Relaxed structures from a DFT study of the aqueous cleavage of the Si-N bond of Si(NHSiH3)(NH2)2-NHSiH3 (a cluster model of silicon nitride) by water; 3 further explicit waters

They can include metastable forms and fragments. Learned potentials proposed many of the starting structures.

The reactants' complex (20 H, 4 N, 4 O and 3 Si atoms, singlet), relaxed in B3LYP-D4 in a continuum of water:
31
pbc="F F F"
N 0.189 -0.519 1.664
Si -0.651 0.55 0.588
N -1.8 -0.446 -0.248
N 0.494 1.238 -0.486
Si 0.623 2.895 -0.949
N -1.449 1.875 1.367
Si -0.905 2.859 2.679
O -0.573 -1.823 -2.393
O 1.693 -2.536 0.35
O 2.084 -1.026 -1.882
O -0.24 -4.119 -0.946
H 0.973 -0.102 2.168
H -0.386 -1.028 2.338
H 1.05 -3.176 -0.03
H -2.25 -1.176 0.307
H 2.076 -1.609 -1.077
H -0.621 3.428 -1.565
H 0.948 3.783 0.199
H 1.72 2.998 -1.945
H 2.844 -1.312 -2.41
H -1.632 2.575 3.946
H -1.082 4.306 2.389
H 0.535 2.574 2.889
H -1.008 -1.323 -1.651
H -2.53 0.053 -0.76
H -2.414 2.034 1.07
H -0.401 -3.358 -1.562
H 1.132 -1.859 0.813
H 1.107 0.59 -0.99
H 0.116 -4.827 -1.504
H 0.36 -1.517 -2.369

The products' complex (20 H, 4 N, 4 O and 3 Si atoms, singlet), relaxed in B3LYP-D4 in a continuum of water:
31
pbc="F F F"
N -0.84 2.629 0.86
Si -1.426 1.085 -0.322
N -1.683 0.172 1.156
N 0.16 1.132 -1.049
Si 0.598 0.411 -2.549
N 1.964 -2.351 0.071
Si 0.714 -3.432 -0.476
O -2.599 2.174 -0.866
O -2.003 -0.17 -1.393
O 0.798 -0.74 2.118
O 1.745 1.804 2.128
H 0.014 2.42 1.403
H -0.636 3.456 0.293
H -1.684 -1.062 -1.196
H -1.909 0.671 2.016
H -0.086 -0.484 1.735
H 1.991 0.845 -2.85
H -0.256 0.821 -3.695
H 0.606 -1.077 -2.529
H 1.229 -1.294 1.419
H 0.604 -4.504 0.542
H -0.567 -2.69 -0.556
H 0.966 -4.05 -1.805
H -3.195 1.776 -1.516
H -2.301 -0.635 1.079
H 2.785 -2.802 0.481
H -1.565 2.912 1.524
H 2.291 -1.644 -0.59
H 0.88 1.728 -0.643
H 1.474 0.849 2.165
H 1.929 2.05 3.046

An intermediate (20 H, 4 N, 4 O and 3 Si atoms, singlet), relaxed in B3LYP-D4 in a continuum of water:
31
pbc="F F F"
N 1.437 0.711 1.296
Si 0.545 0.156 -0.119
N 1.625 1.614 -1.182
N -0.883 1.039 -0.592
Si -2.495 0.457 -0.425
N 1.24 -1.024 -1.227
Si 1.341 -2.712 -0.836
O -0.366 2.128 2.851
O -0.329 -1.086 0.704
O -0.638 -1.107 -3.451
O -1.17 -0.471 3.357
H 1.61 -0.009 1.997
H 2.293 1.25 1.176
H -0.619 -0.904 1.622
H 1.481 2.555 -0.802
H -0.04 -1.05 -2.668
H -2.946 0.29 0.981
H -2.749 -0.833 -1.125
H -3.385 1.475 -1.053
H -1.515 -1.263 -3.069
H 1.91 -3.006 0.505
H 0.043 -3.418 -0.958
H 2.264 -3.314 -1.841
H -0.993 2.577 2.263
H 1.351 1.653 -2.168
H 1.98 -0.714 -1.855
H -2.134 -0.552 3.409
H 2.636 1.449 -1.167
H -0.8 1.904 -1.121
H -1.001 0.498 3.263
H 0.308 1.708 2.236

An intermediate (20 H, 4 N, 4 O and 3 Si atoms, singlet), relaxed in B3LYP-D4 in a continuum of water:
31
pbc="F F F"
N 2.968 -0.381 -0.67
Si 0.971 -0.318 -0.466
N 0.838 -0.756 -2.116
N 1.03 -1.552 0.777
Si 0.944 -1.32 2.482
N -1.027 -0.26 -0.342
Si -1.84 -1.849 -0.183
O 1.139 1.213 0.109
O -2.045 1.657 1.769
O -1.831 1.895 -2.236
O -0.766 2.912 -0.1
H 3.415 -0.136 0.217
H 3.315 0.287 -1.365
H -1.551 2.25 1.107
H 1.634 -0.937 -2.72
H 1.517 -2.407 0.5
H 2.175 -0.726 3.08
H 0.719 -2.631 3.144
H -0.179 -0.406 2.801
H -1.406 0.299 -1.128
H -1.919 -2.198 1.249
H -1.121 -2.872 -0.963
H -3.213 -1.696 -0.725
H 0.382 1.906 0.029
H -0.037 -0.823 -2.625
H -1.288 0.304 0.488
H -1.433 1.54 2.511
H -2.781 2.077 -2.218
H 3.331 -1.303 -0.935
H -1.447 2.393 -1.436
H -0.497 3.839 -0.036

An intermediate (20 H, 4 N, 4 O and 3 Si atoms, singlet), relaxed in B3LYP-D4 in a continuum of water:
31
pbc="F F F"
N 1.366 -1.841 0.925
Si 0.347 -0.745 0.083
N -0.366 -2.31 -0.962
N 0.971 0.025 -1.361
Si 0.18 1.231 -2.3
N 1.216 0.783 1.253
Si 2.746 1.452 0.625
O -1.129 -0.256 0.495
O -2.177 -1.197 2.74
O -1.572 2.209 1.258
O -3.249 -0.522 -1.05
H 1.975 -1.591 1.697
H 1.353 -2.845 0.773
H -2.728 -0.475 3.076
H -1.056 -1.983 -1.643
H 1.304 0.464 2.224
H -0.23 2.37 -1.441
H 1.119 1.718 -3.343
H -1.053 0.753 -2.993
H 0.494 1.515 1.291
H 2.442 2.475 -0.393
H 3.586 0.363 0.089
H 3.465 2.096 1.754
H -2.43 -0.423 -0.474
H -0.85 -2.99 -0.367
H -2.994 -0.137 -1.901
H -1.775 -0.838 1.894
H 0.347 -2.826 -1.487
H 1.7 -0.492 -1.853
H -1.554 2.751 0.456
H -1.443 1.264 0.932

A reactant or product on its own (9 H, 3 N, 1 O and 2 Si atoms, singlet), relaxed in B3LYP-D4 in a continuum of water:
15
pbc="F F F"
N -0.468 0.579 2.081
Si -0.015 0.574 0.437
N 1.29 1.677 0.331
O -1.118 1.071 -0.71
N 0.18 -1.072 -0.034
Si -0.251 -1.839 -1.521
H -0.494 1.441 2.62
H -1.112 -0.114 2.453
H 1.65 1.953 -0.581
H 2.042 1.643 1.017
H -1.26 2.024 -0.802
H 0.674 -1.667 0.631
H -1.722 -1.955 -1.709
H 0.326 -3.207 -1.509
H 0.279 -1.109 -2.703
